Relaxed structures from a DFT study of an O vacancy near the interface of amorphous HfO2 on amorphous InGaZn4O7

They can include metastable forms and reference structures, such as a clean host or a free molecule. Learned potentials proposed many of the starting structures, and made any amorphous part.

A periodic cell (Ga11Hf40In11O156Zn44), relaxed in HSE06:
262
Lattice="11 0 0 0 11 0 0 0 26.5684" pbc="T T T"
O 4.349 8.663 0.255
O 10.906 7.089 0.411
O 2.971 6.495 0.638
O 9.71 9.481 0.745
In 1.469 2.475 0.896
O 6.774 8.94 0.865
Zn 7.353 7.083 1.11
Zn 0.147 10.775 1.099
O 6.169 5.556 1.278
Zn 5.949 1.778 1.44
O 1.313 4.446 1.512
O 1.847 9.974 1.501
O 5.16 10.987 1.504
Zn 2.854 8.376 1.595
In 7.991 10.465 1.566
O 10.864 1.558 2.009
Zn 4.432 5.999 1.99
Zn 10.198 7.873 2.144
Zn 3.323 0.057 2.209
O 7.832 1.41 2.233
O 5.327 3.274 2.433
O 2.629 1.846 2.498
Zn 5.553 9.1 2.523
O 8.882 4.105 2.624
Zn 6.894 4.345 2.682
O 8.458 7.22 2.714
Ga 9.299 2.35 2.763
O 4.249 7.767 2.898
Zn 1.481 5.144 3.279
O 7.067 9.929 3.531
O 3.469 5.385 3.602
O 0.124 6.516 3.574
In 3.766 3.2 3.748
Zn 0.99 1.837 3.755
O 10.279 9.163 3.837
O 4.012 10.53 4.009
In 9.044 5.687 4.089
Zn 5.809 0.204 4.393
O 9.968 1.868 4.478
O 1.745 3.511 4.45
O 2.199 8.329 4.53
Zn 8.257 8.711 4.479
O 7.093 4.859 4.575
Ga 3.611 6.984 4.657
Ga 0.409 7.943 4.728
Zn 10.178 10.925 4.701
O 5.079 2.056 4.981
O 1.277 0.268 5.092
Ga 2.747 9.994 5.169
Zn 6.427 3.344 5.506
O 8.315 7.164 5.621
O 5.086 7.359 5.682
O 10.085 4.946 5.813
Zn 1.081 4.653 5.944
O 8.906 10.346 6.05
Zn 9.598 3.05 6.098
Zn 6.553 6.117 6.08
O 2.437 6.079 6.218
O 6.032 10.831 6.372
O 0.113 7.909 6.536
Ga 1.203 1.313 6.659
Zn 4.704 1.325 6.745
O 7.81 2.385 6.721
Zn 5.39 8.956 6.726
Ga 7.723 0.475 6.91
O 0.478 2.963 6.935
O 5.388 4.469 6.876
O 3.303 9.43 6.871
In 9.496 6.528 7.294
Zn 10.217 9.54 7.324
O 2.884 1.067 7.364
Zn 3.74 5.264 7.472
Zn 2.029 7.654 7.523
O 0.1 0.28 7.718
O 7.67 5.499 7.941
O 6.375 8.305 8.33
In 6.633 3.615 8.408
O 5.253 1.997 8.509
Ga 2.707 10.422 8.457
O 7.753 0.231 8.726
Zn 0.651 3.841 8.736
O 10.684 5.526 8.745
O 9.413 8.365 8.708
O 3.494 6.859 8.834
O 1.489 9.062 8.842
O 2.623 4.109 8.87
Zn 3.349 2.327 9.21
Zn 4.661 8.31 9.398
Zn 5.819 0.474 9.538
Ga 0.289 0.88 9.46
In 6.765 6.407 9.574
O 4.248 10.215 9.576
O 2.098 0.742 9.808
In 7.724 9.303 9.763
O 10.767 2.549 9.898
O 5.358 4.874 10.032
In 10.91 8.87 10.217
Zn 8.305 1.35 10.415
O 7.397 3.102 10.428
In 3.304 5.454 10.409
O 10.181 10.825 10.421
Ga 10.286 5.862 10.478
O 6.089 7.959 10.824
O 8.435 6.078 10.893
O 4.044 2.099 11.085
O 0.526 7.094 11.072
O 6.965 10.963 11.08
Zn 5.584 3.324 11.33
O 8.928 8.822 11.48
In 3.425 10.996 11.489
Zn 8.431 4.239 11.67
Zn 10.824 2.604 11.849
O 10.433 4.535 11.782
O 1.713 9.831 11.952
O 2.292 4.577 12.111
O 3.729 6.88 12.079
Zn 2.075 7.952 12.078
Zn 9.378 10.579 12.216
O 9.129 1.591 12.31
Zn 2.784 2.674 12.514
Zn 8.26 7.343 12.52
Ga 5.195 7.955 12.474
O 4.741 9.734 12.593
Zn 6.412 10.753 12.918
Zn 0.607 5.495 13.07
O 1.033 1.82 13.195
O 5.161 3.988 13.155
O 3.759 0.97 13.491
Zn 3.59 5.235 13.459
O 6.475 7.046 13.466
Zn 1.056 10.807 13.548
O 8.189 4.099 13.629
O 1.37 7.254 13.742
O 6.581 1.578 13.778
Ga 8.293 2.256 13.848
O 9.509 6.685 13.891
O 10.205 10.024 13.886
Zn 6.464 5.062 14.058
Zn 10.69 8.153 14.309
O 7.166 9.615 14.338
O 3.029 3.236 14.591
Zn 4.063 10.329 14.648
Hf 4.881 2.232 14.669
O 10.993 4.347 14.706
O 4.458 8.373 14.854
O 2.078 9.99 15.042
Hf 1.152 2.783 15.098
O 9.254 1.526 15.221
O 3.187 5.913 15.241
Hf 9.257 5.275 15.332
Hf 2.527 7.826 15.389
Hf 8.753 10.364 15.405
Hf 6.495 7.891 15.537
O 7.265 5.936 15.66
O 5.305 3.823 15.952
O 4.825 0.743 16.077
O 0.599 7.921 16.135
O 8.457 8.381 16.145
O 0.753 1.294 16.3
O 8.232 3.796 16.329
O 10.27 10.022 16.634
O 7.587 0.443 16.681
Hf 3.549 4.691 16.797
O 1.914 3.515 16.889
O 5.32 6.522 17.034
Hf 1.29 10.362 16.994
O 9.748 6.029 17.13
O 5.877 9.079 17.077
O 2.832 8.784 17.226
Hf 8.767 2.093 17.286
Hf 6.637 4.732 17.436
Hf 10.087 8.036 17.451
Hf 5.868 0.044 17.703
O 2.897 6.116 18.086
O 10.275 3.51 18.169
Hf 4.39 7.91 18.203
O 2.105 0.618 18.298
O 10.112 1.008 18.431
Hf 0.98 2.243 18.378
O 7.291 2.864 18.431
O 4.829 4.222 18.421
O 0.316 9.369 18.672
O 7.697 5.836 18.822
O 8.733 8.699 18.951
O 4.71 9.862 18.983
O 0.239 6.766 19.126
O 7.459 0.28 19.157
O 5.061 1.49 19.232
Hf 9.604 5.16 19.178
O 2.244 3.681 19.351
Hf 9.323 10.592 19.64
Hf 1.879 5.646 19.782
O 5.636 7.4 19.807
Hf 4.139 3.178 20.012
O 2.911 7.585 20.171
Hf 7.623 7.712 20.295
Hf 1.136 8.674 20.318
Hf 7.183 1.981 20.439
O 0.643 1.886 20.502
O 8.669 3.673 20.514
Hf 4.308 10.965 20.537
O 2.366 10.227 20.597
O 0.02 4.736 20.805
O 9.074 6.543 20.883
O 8.995 1.086 21.013
O 5.823 3.488 21.051
O 3.289 1.628 21.217
O 3.336 5.16 21.204
O 10.818 10.062 21.192
O 8.253 9.538 21.376
O 6.073 0.489 21.467
Hf 10.117 2.727 21.501
Hf 4.592 7.405 21.572
Hf 1.576 0.628 21.837
O 0.662 7.244 21.818
O 4.623 9.436 21.894
O 6.597 7.935 22.16
Hf 10.103 5.818 22.433
O 5.415 5.851 22.649
O 7.562 2.465 22.694
Hf 6.429 10.032 22.792
Hf 6.568 4.149 22.892
Hf 9.61 10.159 22.901
O 10.85 1.178 22.959
O 1.774 9.774 23.056
O 1.778 3.7 23.177
O 10.187 3.911 23.188
Hf 3.283 4.913 23.228
O 8.102 5.632 23.169
O 3.299 7.23 23.19
O 8.066 0.073 23.592
Hf 1.395 7.863 23.639
O 4.68 3.499 23.665
O 2.298 1.16 23.775
O 8.554 8.533 23.879
Hf 6.969 7.098 24.108
O 5.603 0.492 24.246
O 10.717 6.776 24.24
Hf 0.601 2.573 24.458
O 5.73 8.773 24.526
O 10.818 9.506 24.515
Hf 7.569 1.653 24.762
O 2.308 5.886 24.825
Hf 4.059 1.914 24.855
O 7.268 3.821 24.914
Zn 9.185 4.098 25.032
Hf 1.836 10.548 25.018
O 9.44 2.108 25.077
O 5.428 6.094 25.205
O 2.175 8.558 25.364
Hf 3.872 7.32 25.5
Hf 9.71 8.123 25.611
O 2.481 2.932 25.71
O 0.023 4.131 25.725
O 3.603 0.102 25.797
O 8.128 6.906 25.827
O 0.747 0.928 26.005
Hf 5.508 10.2 26.126
O 5.445 2.495 26.184
O 7.272 0.309 26.284
Zn 5.944 4.439 26.261
Hf 1.145 5.622 26.505

A periodic cell (Ga22Hf80In22O313Zn88, charge +2), relaxed in HSE06:
525
Lattice="11 11 0 -11 11 0 0 0 26.5684" pbc="T T T"
O -6.611 8.637 0.066
O 4.419 8.688 0.229
O 0.043 7.128 0.446
O 3.029 6.541 0.633
O 2.94 17.497 0.64
O -0.062 18.143 0.552
In 1.501 2.478 0.873
O -4.25 8.961 0.905
O 6.839 8.968 0.901
O -1.282 9.477 0.902
In 1.493 13.584 0.911
O -1.266 20.516 0.87
Zn 0.181 21.802 1.039
Zn -3.645 7.123 1.086
Zn -3.599 18.092 1.122
O 1.907 10.035 1.159
Zn 0.036 10.865 1.163
O -4.812 5.574 1.31
O -4.814 16.564 1.301
Zn -8.123 8.393 1.425
Zn 5.977 12.836 1.44
O 1.373 4.463 1.496
Zn 2.926 8.405 1.541
O -9.116 9.989 1.483
O -5.827 10.986 1.475
Zn -5.106 12.801 1.468
O 1.272 15.531 1.458
In -3.044 10.487 1.585
In 8.018 10.523 1.607
O 5.302 10.994 1.592
O -0.11 1.594 2.029
Zn 4.454 6.034 2.002
Zn 4.434 17.047 1.967
Zn 3.42 11.136 2.09
O -0.128 12.603 2.108
Zn -0.813 7.874 2.152
Zn -7.657 11.071 2.179
Zn -0.821 18.946 2.203
O -3.171 12.426 2.272
O 7.856 12.452 2.298
Zn 5.61 9.11 2.518
Zn -5.473 9.158 2.505
O -8.348 12.869 2.506
O 2.649 12.875 2.477
O -5.598 14.267 2.59
O 5.41 14.264 2.582
O -2.084 4.141 2.681
Zn -4.07 4.399 2.709
O -2.103 15.125 2.709
Zn -4.075 15.394 2.715
Ga -1.666 2.385 2.777
O -2.546 7.235 2.752
Ga -1.719 13.365 2.826
O -2.552 18.247 2.79
O -6.777 7.819 2.857
O 4.253 7.824 2.91
Zn 1.487 5.181 3.246
Zn 1.488 16.208 3.216
O 3.47 5.437 3.62
O 0.128 6.542 3.612
O -3.95 9.953 3.568
O 7.076 9.955 3.588
O 3.469 16.431 3.594
Zn 1.009 1.86 3.74
In 3.759 14.238 3.746
O 0.122 17.521 3.667
Zn 0.996 12.867 3.768
In -7.244 14.226 3.757
O -0.721 9.206 3.895
O -0.721 20.186 3.93
O -6.993 10.575 4.015
O 3.948 10.6 3.964
In -1.951 5.717 4.127
In -1.951 16.72 4.141
Zn -2.765 8.703 4.447
Zn -5.205 11.21 4.433
Zn 5.761 11.224 4.368
O 1.741 14.552 4.42
O -1.012 1.897 4.508
O 1.748 3.55 4.45
O 2.184 8.375 4.54
Zn 8.25 8.723 4.504
O -3.895 4.886 4.628
O -1.062 12.891 4.553
O -3.903 15.895 4.635
Ga 3.617 18.048 4.614
O 2.2 19.368 4.582
Ga 3.603 7.039 4.657
Zn 10.168 10.961 4.737
Ga 0.397 7.975 4.761
Zn -0.863 10.956 4.762
Ga 0.42 18.96 4.785
O -5.96 13.081 5.042
O 5.025 13.083 5.026
O -9.707 11.317 5.102
O 1.27 11.321 5.105
Ga -8.249 10.04 5.177
Ga 2.734 10.047 5.161
Zn -4.618 14.377 5.511
Zn 6.386 14.367 5.499
O -2.699 7.201 5.651
O -5.939 7.399 5.691
O 5.057 7.401 5.716
O -2.709 18.203 5.684
O -0.931 4.977 5.847
Zn 1.064 4.695 5.936
Zn 1.052 15.701 5.908
O -0.949 15.975 5.872
Zn -1.419 3.078 6.107
Zn -4.472 6.155 6.086
O -2.113 10.395 6.12
O 8.89 10.412 6.092
Zn -1.434 14.083 6.139
Zn -4.468 17.158 6.104
O 2.407 6.122 6.241
O 2.396 17.1 6.216
O -4.988 10.843 6.405
O 6.002 10.866 6.364
O 0.09 7.944 6.562
O 0.099 18.943 6.585
Ga 1.203 1.355 6.663
Ga 1.183 12.365 6.665
O 7.781 13.427 6.725
Zn -5.677 8.961 6.83
Zn 5.36 9 6.762
Zn -6.306 12.319 6.781
Zn 4.677 12.339 6.769
O -3.227 13.425 6.76
O 0.48 3.002 6.926
O -7.713 9.507 6.894
O 3.291 9.512 6.867
Ga 7.682 11.519 6.927
O 0.484 14.02 6.929
O -5.633 15.523 6.897
O 5.351 15.503 6.881
Ga -3.313 11.504 6.962
In -1.538 6.585 7.321
In -1.532 17.579 7.336
Zn -0.801 9.575 7.389
O -8.129 12.131 7.402
O 2.854 12.134 7.396
Zn -0.81 20.578 7.351
Zn 3.721 5.324 7.491
Zn 3.716 16.333 7.47
Zn 2.018 18.688 7.55
Zn 1.981 7.685 7.558
O 0.103 0.309 7.702
O 0.076 11.338 7.711
O -3.385 5.555 7.962
O -3.366 16.544 7.999
O -4.711 8.346 8.418
O 6.334 8.357 8.367
In -4.407 14.671 8.434
In 6.56 14.697 8.435
Ga -8.32 10.467 8.491
Ga 2.667 10.478 8.464
O -5.742 13.034 8.511
O 5.225 13.05 8.509
Zn 0.639 3.892 8.73
O -0.315 5.583 8.709
O 7.68 11.271 8.735
Zn 0.645 14.914 8.732
O -1.63 19.408 8.725
O 3.475 6.923 8.848
O -1.607 8.401 8.756
O 1.432 9.134 8.813
O -3.296 11.264 8.765
O -0.33 16.589 8.752
O 3.497 17.893 8.773
O 2.611 4.168 8.87
O 2.605 15.173 8.92
O 1.463 20.109 8.857
Zn -7.667 13.378 9.196
Zn 3.311 13.379 9.221
Ga 0.249 0.926 9.442
Ga 0.245 11.947 9.449
Zn 4.633 8.368 9.477
In -4.263 6.516 9.591
O -6.804 10.256 9.631
O 4.187 10.265 9.591
Zn -5.245 11.537 9.626
Zn 5.738 11.549 9.594
In -4.252 17.465 9.629
Zn -6.429 8.322 9.666
O -0.321 2.594 9.805
In -3.286 9.363 9.834
In 7.68 9.36 9.795
O -8.95 11.804 9.815
O 2.048 11.792 9.823
O -0.299 13.618 9.83
O -5.653 15.915 10.018
O 5.36 15.951 10.057
In -0.114 19.945 10.244
In -0.057 8.975 10.311
In 3.296 5.526 10.428
Ga -0.712 5.955 10.439
O -0.878 10.919 10.412
O 10.101 10.881 10.365
Zn 8.245 12.367 10.416
O -3.613 14.146 10.415
O 7.338 14.134 10.392
In 3.305 16.56 10.433
Zn -2.723 12.372 10.458
Ga -0.735 16.93 10.484
O -2.56 6.139 10.832
O 6.049 7.988 10.865
O -4.777 8.064 10.923
O -2.576 17.117 10.905
O 0.556 7.139 11.025
O -6.922 13.123 11.024
O -4.067 11.023 11.11
O 6.887 10.999 11.079
O 4.034 13.129 11.064
O 0.473 18.169 11.078
Zn -5.42 14.367 11.346
Zn 5.54 14.374 11.369
O -1.999 8.897 11.502
In -7.665 11.032 11.532
In 3.322 11.004 11.529
O -2.097 19.878 11.474
Zn -2.576 4.291 11.579
O -7.273 7.332 11.585
O -0.581 4.576 11.679
Zn -2.566 15.274 11.675
O -0.549 15.573 11.736
Zn -0.25 2.646 11.763
Zn -0.245 13.634 11.786
O 1.59 9.819 11.92
O 2.294 4.615 12.038
O -9.417 9.915 11.958
O 3.712 6.904 12.083
Zn 2.012 19.049 12.1
Zn 2.053 7.968 12.163
Zn 9.418 10.628 12.222
O 2.4 15.719 12.154
Zn -1.558 10.642 12.284
O -1.909 12.619 12.347
O 9.065 12.607 12.271
Zn -8.25 13.704 12.39
Zn 2.722 13.708 12.426
Zn -2.74 7.412 12.485
Ga -5.842 8.041 12.573
Ga 5.166 7.957 12.584
O 4.692 9.74 12.564
O -6.25 9.847 12.625
Zn -2.706 18.405 12.562
Zn 6.347 10.787 12.928
O 1.017 1.881 12.965
Zn 0.56 5.455 13.039
Zn -4.565 10.836 12.966
O 1.009 12.847 12.997
Zn 0.572 16.479 13.095
O -5.837 15.033 13.152
O 5.101 14.993 13.203
O -4.489 7.04 13.387
O 6.54 7.044 13.44
O -7.299 12.029 13.435
O -2.858 4.097 13.498
Zn 3.507 5.173 13.535
O 3.716 11.937 13.462
O -2.805 15.127 13.602
Zn -9.977 10.9 13.684
Zn 1.065 10.854 13.709
O 1.442 18.165 13.721
O -1.481 6.659 13.814
O 1.373 7.124 13.759
O 6.506 12.613 13.788
O -4.422 12.657 13.809
Ga 8.229 13.271 13.827
Zn 3.442 15.966 13.822
Zn -4.544 5.107 13.908
O -0.786 9.986 13.94
Ga -2.69 13.296 13.934
O -1.445 17.682 13.893
O -0.819 20.986 13.865
Zn -4.508 16.108 13.998
Zn -0.289 8.096 14.32
O -3.792 9.602 14.28
O 7.126 9.616 14.301
Zn -0.245 19.144 14.291
O 2.963 3.269 14.416
O 2.882 14.141 14.461
O -0.084 4.26 14.589
O -6.514 8.16 14.614
Zn -6.944 10.321 14.561
Zn 4.063 10.261 14.607
Hf -6.18 13.289 14.633
O 4.518 8.225 14.717
Hf 4.776 13.21 14.705
O -0.065 15.307 14.656
O 2.184 9.713 14.874
O -8.807 9.773 14.899
Hf 1.144 2.717 14.953
Hf 1.028 13.64 15.026
Hf -1.777 5.229 15.235
O 9.245 12.514 15.156
O -1.594 12.63 15.258
O 3.146 5.783 15.355
Hf 2.573 7.722 15.399
Hf -2.218 10.277 15.44
Hf 8.712 10.352 15.359
Hf -1.73 16.271 15.357
Hf 2.573 18.742 15.381
Hf -4.462 7.858 15.473
O 3.031 16.765 15.528
O -3.78 5.88 15.55
Hf 6.462 7.865 15.57
O 0.97 11.801 15.641
O -10.06 11.891 15.588
O -3.75 16.929 15.646
O -6.257 11.729 15.97
O 4.758 11.681 16.046
O -5.863 14.792 16.026
O 0.639 7.965 16.13
O -2.512 8.319 16.069
O 5.021 14.767 16.068
O 0.629 18.976 16.112
O -2.562 19.377 16.125
O -2.873 3.737 16.177
O -2.809 14.797 16.284
O -3.471 11.501 16.468
O 7.524 11.454 16.594
O -0.768 21.026 16.598
O 1.825 3.324 16.799
O -0.784 9.967 16.807
Hf -9.711 10.29 16.833
O 1.758 14.276 16.844
O -5.152 9.147 16.917
Hf 1.296 10.224 16.917
Hf 3.398 4.622 16.995
O -1.299 5.975 16.996
O -5.579 6.616 16.989
O 5.329 6.59 17.048
O 2.914 8.79 17.145
O 5.842 9.105 17.074
O -1.17 17.049 17.14
O -8.106 8.751 17.168
Hf 8.709 13.085 17.199
Hf 3.321 15.597 17.172
Hf -4.414 4.74 17.324
Hf -2.303 13.079 17.28
Hf -4.419 15.765 17.399
Hf -0.934 19.071 17.411
Hf -0.83 7.905 17.51
Hf -5.181 11.104 17.582
Hf 5.828 11.05 17.685
O -0.774 3.492 18.033
Hf -6.511 7.955 18.131
O -9.068 11.7 18.056
O 1.909 11.654 18.145
O -0.771 14.515 18.12
O 2.865 6.206 18.152
Hf 4.364 7.928 18.25
O -0.876 1.032 18.295
O -0.871 12.041 18.352
O -3.794 13.946 18.36
O 7.265 13.881 18.351
O 2.978 17.217 18.376
Hf 0.902 2.306 18.478
Hf 0.877 13.265 18.544
O -6.18 15.306 18.486
O 4.902 15.323 18.49
O 0.329 20.375 18.607
O -3.33 5.813 18.734
O 0.521 9.206 18.731
O -2.256 8.596 18.833
O -3.301 16.859 18.765
O -6.234 9.899 18.918
O -3.534 11.432 18.892
O -2.222 19.672 18.932
O 0.108 6.55 18.998
O 4.64 9.917 19.009
Hf -1.45 5.083 19.131
O 7.459 11.272 19.062
O 2.258 3.811 19.231
O -5.986 12.532 19.167
O 5.092 12.518 19.245
O 2.345 14.777 19.222
Hf -1.433 16.128 19.185
O 0.306 17.83 19.379
Hf -1.78 10.53 19.522
Hf 9.342 10.621 19.552
O -5.447 7.392 19.821
O 5.697 7.438 19.799
Hf 1.794 5.759 19.884
Hf -6.88 14.245 20.054
Hf 4.259 14.3 20.074
Hf 1.851 16.664 20.097
Hf -3.412 7.658 20.196
O 2.952 7.711 20.221
Hf -3.843 13.011 20.293
Hf 7.222 12.997 20.336
Hf -3.316 18.678 20.282
Hf 1.036 19.736 20.34
O -2.345 3.645 20.431
O -2.398 14.665 20.411
O 0.646 1.968 20.489
O -8.613 10.264 20.521
Hf -6.669 10.985 20.499
Hf 1.225 8.924 20.566
Hf 4.367 11.025 20.593
O 0.613 12.999 20.583
O 2.681 18.533 20.734
O -0.033 4.664 20.773
O 2.34 10.563 20.796
O -2.05 12.093 20.827
O -0.071 15.65 20.756
O -1.971 6.5 20.91
O -3.177 9.596 20.91
O 8.985 12.112 20.865
O -1.995 17.403 20.945
O -0.579 9.83 21.063
O -5.168 14.44 21.093
O 5.947 14.466 21.11
O -0.145 21.307 21.056
O 3.415 5.141 21.175
O -7.718 12.659 21.167
O 3.556 15.975 21.24
O 8.313 9.492 21.309
O 3.495 12.807 21.306
O -4.933 11.609 21.423
Hf -0.943 2.711 21.534
O 6.157 11.503 21.47
Hf 4.699 7.394 21.56
Hf -1.078 13.724 21.563
O 0.911 6.918 21.701
Hf -6.325 7.362 21.678
O -6.268 9.43 21.823
Hf -9.425 11.657 21.806
O 4.677 9.437 21.898
Hf 1.754 12.101 22.017
O -0.048 18.969 22.082
O -4.27 7.902 22.158
O 6.673 7.933 22.18
Hf -0.845 5.802 22.392
O 1.392 16.864 22.379
Hf -4.382 10.013 22.542
Hf -0.756 16.865 22.454
O 5.593 5.805 22.607
O -3.124 13.534 22.641
O -5.317 5.868 22.685
O 1.125 9.369 22.7
O 7.799 13.494 22.701
Hf 9.817 9.815 22.82
Hf 6.543 10.02 22.752
O -0.096 1.257 22.91
Hf -4.391 15.067 22.919
O -9.312 9.761 23.005
O -0.125 12.121 22.996
O 1.789 14.052 23.008
Hf 6.557 15.084 22.987
O 1.85 3.718 23.141
Hf -0.955 10.101 23.057
O -0.719 3.923 23.174
Hf 3.372 4.866 23.202
O 3.474 7.14 23.185
O -0.694 14.909 23.219
Hf 2.942 15.619 23.164
O -2.74 5.521 23.393
O -2.77 16.484 23.382
O 3.563 18.307 23.385
Hf 1.545 18.725 23.441
O -2.739 10.943 23.463
Hf 1.546 7.661 23.556
O 8.254 10.861 23.569
O -1.987 8.402 23.7
O -6.271 14.456 23.666
O 4.636 14.488 23.669
O -8.692 12.133 23.767
O -2.22 19.268 23.801
O 2.431 11.676 23.943
Hf -3.899 7.116 24.076
Hf -3.903 18.059 24.108
O -0.077 6.732 24.303
O 5.703 11.524 24.284
O -5.283 11.675 24.275
Hf 0.649 2.587 24.428
O -4.844 8.953 24.44
O 5.913 8.799 24.547
O -0.039 17.73 24.488
Hf 7.828 12.527 24.642
Hf 0.44 13.481 24.608
Hf -3.319 12.488 24.65
O -0.234 20.661 24.687
O 2.46 5.849 24.843
Zn -1.827 4.138 24.914
O -0.05 9.748 24.917
Hf -6.939 12.896 24.881
Hf 4.102 12.905 24.915
O -3.802 14.585 24.947
Zn -1.893 15.147 24.906
O 2.476 16.632 24.861
Hf -9.175 10.466 24.971
O 7.233 14.614 24.982
O -1.399 2.121 25.069
O 2.396 8.586 25.126
O -1.502 13.078 25.119
O 5.549 6.068 25.205
O -5.367 6.188 25.257
O 2.112 19.419 25.268
Hf -7.108 7.159 25.465
Hf 3.996 7.284 25.496
Hf 1.954 10.499 25.537
Hf -1.115 8.131 25.623
O 2.382 13.876 25.584
Hf -1.152 19.114 25.646
O 2.433 2.976 25.668
O 0.008 4.175 25.711
O -7.345 11.021 25.69
O -0.051 15.139 25.755
O -2.775 7.08 25.863
O -2.808 17.97 25.891
O 0.846 0.907 26.039
Hf -5.425 10.188 26.02
Hf 5.639 10.217 26.12
O 3.775 11.203 26.064
O 0.734 12.015 26.194
O -3.662 11.321 26.279
O 7.345 11.399 26.316
Zn -5.077 15.389 26.275
Zn 5.962 15.45 26.261
Hf 1.19 5.592 26.445
O -5.855 13.596 26.39
O 5.172 13.65 26.38
Hf 1.08 16.692 26.389
